Relaxed surfaces of Pd13Se2 (P-1)

Miller indices refer to the conventional cell with roughly a = 5.0 Å, b = 6.5 Å, c = 7.9 Å, alpha = 70.2°, beta = 78.7°, gamma = 81.9°. A slab's termination, or an adsorbate's site, needn't be the most stable one. Unless it was free, the lattice is the bulk crystal's, which may come from another functional.

A (010) slab (26 Pd and 4 Se atoms), relaxed in RPBE with the first 15 atoms held:
30
Lattice="5.0255 0 0 -1.5126 7.8623 0 0 0 25.4741" pbc="T T F"
Se 2.853 0.811 5.964
Pd 3.653 3.242 5.988
Pd -0.48 5.9 6.298
Pd 0.332 1.077 6.747
Pd 1.135 3.834 7.089
Pd 2.039 6.605 7.166
Pd 2.727 1.778 8.186
Pd 3.641 4.454 8.444
Pd -0.422 7.175 8.739
Pd 0.233 2.276 9.485
Pd 1.161 4.968 9.589
Pd 2.133 7.581 9.766
Pd 2.814 3.01 10.81
Se 1.739 0.82 10.879
Pd 3.737 5.616 10.898
Pd 4.539 0.941 12.067
Pd 0.364 3.623 12.118
Pd 1.248 6.242 12.077
Pd 2.064 1.66 13.272
Se -0.987 6.446 13.256
Pd 2.951 4.294 13.423
Pd 2.108 7.466 14.376
Pd -0.407 2.247 14.515
Pd 0.5 5.036 14.8
Pd 1.127 0.183 15.634
Pd 2.097 2.873 15.785
Pd 3.069 5.51 16.157
Pd 3.65 0.801 16.831
Pd -0.397 3.37 16.933
Se 0.966 6.457 16.928

A (010) slab (26 Pd and 4 Se atoms), relaxed in RPBE with the first 15 atoms held:
30
Lattice="5.0255 0 0 -1.5126 7.8623 0 0 0 25.4741" pbc="T T F"
Pd -0.375 3.392 6.033
Pd 3.653 0.836 6.115
Se 1.002 6.476 6.063
Pd 3.095 5.513 6.845
Pd 2.109 2.892 7.192
Pd 1.126 0.21 7.311
Pd 0.522 5.039 8.193
Pd -0.411 2.273 8.45
Pd 2.105 7.502 8.571
Pd 2.957 4.266 9.605
Pd 2.033 1.659 9.693
Se -0.994 6.455 9.674
Pd 4.522 0.988 10.898
Pd 0.372 3.638 10.885
Pd 1.248 6.287 10.871
Pd 3.719 5.61 12.029
Se 1.668 0.807 12.186
Pd 2.799 2.985 12.18
Pd 2.187 7.635 13.199
Pd 1.162 5.006 13.349
Pd 0.198 2.316 13.504
Pd -0.393 7.173 14.229
Pd 3.634 4.48 14.513
Pd 2.7 1.793 14.792
Pd 2.045 6.617 15.795
Pd 1.132 3.864 15.861
Pd 0.321 1.085 16.219
Pd -0.478 5.924 16.669
Se 2.869 0.82 17.008
Pd 3.654 3.264 16.965

A (010) slab with S added as an adsorbate (52 Pd, 1 S and 8 Se atoms), relaxed in RPBE with the first 30 atoms held:
61
Lattice="3.5129 7.8623 0 -10.0511 0 0 0 0 25.4741" pbc="T T F"
Se -7.198 0.811 5.964
Se -2.172 0.811 5.964
Pd -6.398 3.242 5.988
Pd -1.372 3.242 5.988
Pd -5.505 5.9 6.298
Pd -0.48 5.9 6.298
Pd -4.694 1.077 6.747
Pd 0.332 1.077 6.747
Pd -3.89 3.834 7.089
Pd 1.135 3.834 7.089
Pd -2.986 6.605 7.166
Pd 2.039 6.605 7.166
Pd -7.324 1.778 8.186
Pd -2.299 1.778 8.186
Pd -6.41 4.454 8.444
Pd -1.384 4.454 8.444
Pd -5.448 7.175 8.739
Pd -0.422 7.175 8.739
Pd -4.793 2.276 9.485
Pd 0.233 2.276 9.485
Pd -3.864 4.968 9.589
Pd 1.161 4.968 9.589
Pd -2.893 7.581 9.766
Pd 2.133 7.581 9.766
Pd -7.237 3.01 10.81
Pd -2.212 3.01 10.81
Se -8.312 0.82 10.879
Se -3.287 0.82 10.879
Pd -6.314 5.616 10.898
Pd -1.288 5.616 10.898
Pd -5.516 0.962 12.075
Pd -0.506 0.958 12.076
Pd -4.665 3.64 12.115
Pd 0.363 3.63 12.115
Pd -3.793 6.296 12.096
Pd 1.257 6.274 12.098
Se -6.098 6.482 13.24
Se -1.041 6.485 13.201
Pd -8.004 1.621 13.274
Pd -2.979 1.663 13.3
Pd -7.121 4.263 13.426
Pd -2.101 4.31 13.401
Pd -2.888 7.493 14.435
Pd -5.432 2.263 14.548
Pd -0.433 2.297 14.511
Pd 2.093 7.506 14.457
Pd -4.564 5.06 14.684
Pd 0.463 5.08 14.67
Pd -8.824 0.001 15.739
Pd -3.81 0.257 15.797
Pd -7.944 2.864 15.783
Pd -2.909 2.964 15.787
Pd -7.184 5.549 16.273
Pd -2.14 5.65 16.348
Pd -6.336 0.82 16.871
Pd -1.268 0.952 16.87
Pd -5.359 3.402 16.983
Pd -0.348 3.613 16.983
Se 0.419 6.073 16.998
Se -4.586 5.712 17.078
S -9.151 1.659 17.365

A (010) slab with S added as an adsorbate (52 Pd, 1 S and 8 Se atoms), relaxed in RPBE with the first 30 atoms held:
61
Lattice="3.5129 7.8623 0 -10.0511 0 0 0 0 25.4741" pbc="T T F"
Pd -5.401 3.392 6.033
Pd -0.375 3.392 6.033
Pd -6.398 0.836 6.115
Pd -1.373 0.836 6.115
Se -4.023 6.476 6.063
Se 1.002 6.476 6.063
Pd -6.956 5.513 6.845
Pd -1.931 5.513 6.845
Pd -7.942 2.892 7.192
Pd -2.917 2.892 7.192
Pd -8.925 0.21 7.311
Pd -3.9 0.21 7.311
Pd -4.504 5.039 8.193
Pd 0.522 5.039 8.193
Pd -5.436 2.273 8.45
Pd -0.411 2.273 8.45
Pd -2.92 7.502 8.571
Pd 2.105 7.502 8.571
Pd -7.094 4.266 9.605
Pd -2.069 4.266 9.605
Pd -8.018 1.659 9.693
Pd -2.992 1.659 9.693
Se -6.02 6.455 9.674
Se -0.994 6.455 9.674
Pd -5.529 0.988 10.898
Pd -0.504 0.988 10.898
Pd -4.653 3.638 10.885
Pd 0.372 3.638 10.885
Pd -3.777 6.287 10.871
Pd 1.248 6.287 10.871
Pd -6.327 5.613 12.031
Pd -1.314 5.607 12.028
Se -8.37 0.806 12.154
Se -3.35 0.786 12.177
Pd -7.25 2.979 12.2
Pd -2.218 2.966 12.19
Pd -2.847 7.638 13.203
Pd 2.202 7.624 13.206
Pd -3.857 4.994 13.34
Pd 1.172 5.005 13.337
Pd -4.822 2.293 13.508
Pd 0.219 2.313 13.521
Pd -0.393 7.168 14.221
Pd -5.421 7.176 14.261
Pd -6.375 4.45 14.491
Pd -1.371 4.463 14.506
Pd -7.341 1.756 14.843
Pd -2.299 1.779 14.798
Pd -3.026 6.516 15.74
Pd -3.882 3.819 15.848
Pd 1.972 6.725 15.835
Pd 1.151 3.899 15.901
Pd -4.708 1.052 16.241
Pd 0.275 1.123 16.234
Pd -5.535 5.91 16.745
Pd -0.558 5.975 16.686
Se -7.221 0.647 17.009
Pd -6.342 3.17 17.028
Pd -1.412 3.358 17.011
Se -2.205 1.023 17.09
S -7.585 5.066 17.421

A (010) slab (52 Pd and 8 Se atoms), relaxed in RPBE with the first 30 atoms held:
60
Lattice="3.5129 7.8623 0 -10.0511 0 0 0 0 25.4741" pbc="T T F"
Se -7.198 0.811 5.964
Se -2.172 0.811 5.964
Pd -6.398 3.242 5.988
Pd -1.372 3.242 5.988
Pd -5.505 5.9 6.298
Pd -0.48 5.9 6.298
Pd -4.694 1.077 6.747
Pd 0.332 1.077 6.747
Pd -3.89 3.834 7.089
Pd 1.135 3.834 7.089
Pd -2.986 6.605 7.166
Pd 2.039 6.605 7.166
Pd -7.324 1.778 8.186
Pd -2.299 1.778 8.186
Pd -6.41 4.454 8.444
Pd -1.384 4.454 8.444
Pd -5.448 7.175 8.739
Pd -0.422 7.175 8.739
Pd -4.793 2.276 9.485
Pd 0.233 2.276 9.485
Pd -3.864 4.968 9.589
Pd 1.161 4.968 9.589
Pd -2.893 7.581 9.766
Pd 2.133 7.581 9.766
Pd -7.237 3.01 10.81
Pd -2.212 3.01 10.81
Se -8.312 0.82 10.879
Se -3.287 0.82 10.879
Pd -6.314 5.616 10.898
Pd -1.288 5.616 10.898
Pd -5.517 0.948 12.077
Pd -0.49 0.949 12.076
Pd -4.665 3.627 12.107
Pd 0.361 3.627 12.107
Pd -3.779 6.272 12.095
Pd 1.246 6.271 12.095
Se -6.085 6.494 13.213
Se -1.058 6.497 13.216
Pd -7.998 1.661 13.292
Pd -2.972 1.66 13.292
Pd -7.112 4.297 13.41
Pd -2.087 4.297 13.412
Pd -2.931 7.506 14.433
Pd 2.096 7.506 14.431
Pd -5.436 2.27 14.532
Pd -0.41 2.27 14.531
Pd -4.55 5.045 14.655
Pd 0.477 5.045 14.658
Pd -8.857 0.145 15.752
Pd -3.832 0.143 15.75
Pd -7.967 2.906 15.785
Pd -2.941 2.903 15.786
Pd -7.236 5.629 16.306
Pd -2.206 5.623 16.3
Pd -6.335 0.919 16.808
Pd -1.304 0.918 16.806
Pd -5.427 3.529 16.924
Pd -0.404 3.527 16.924
Se -4.687 5.919 16.997
Se 0.325 5.923 17.001
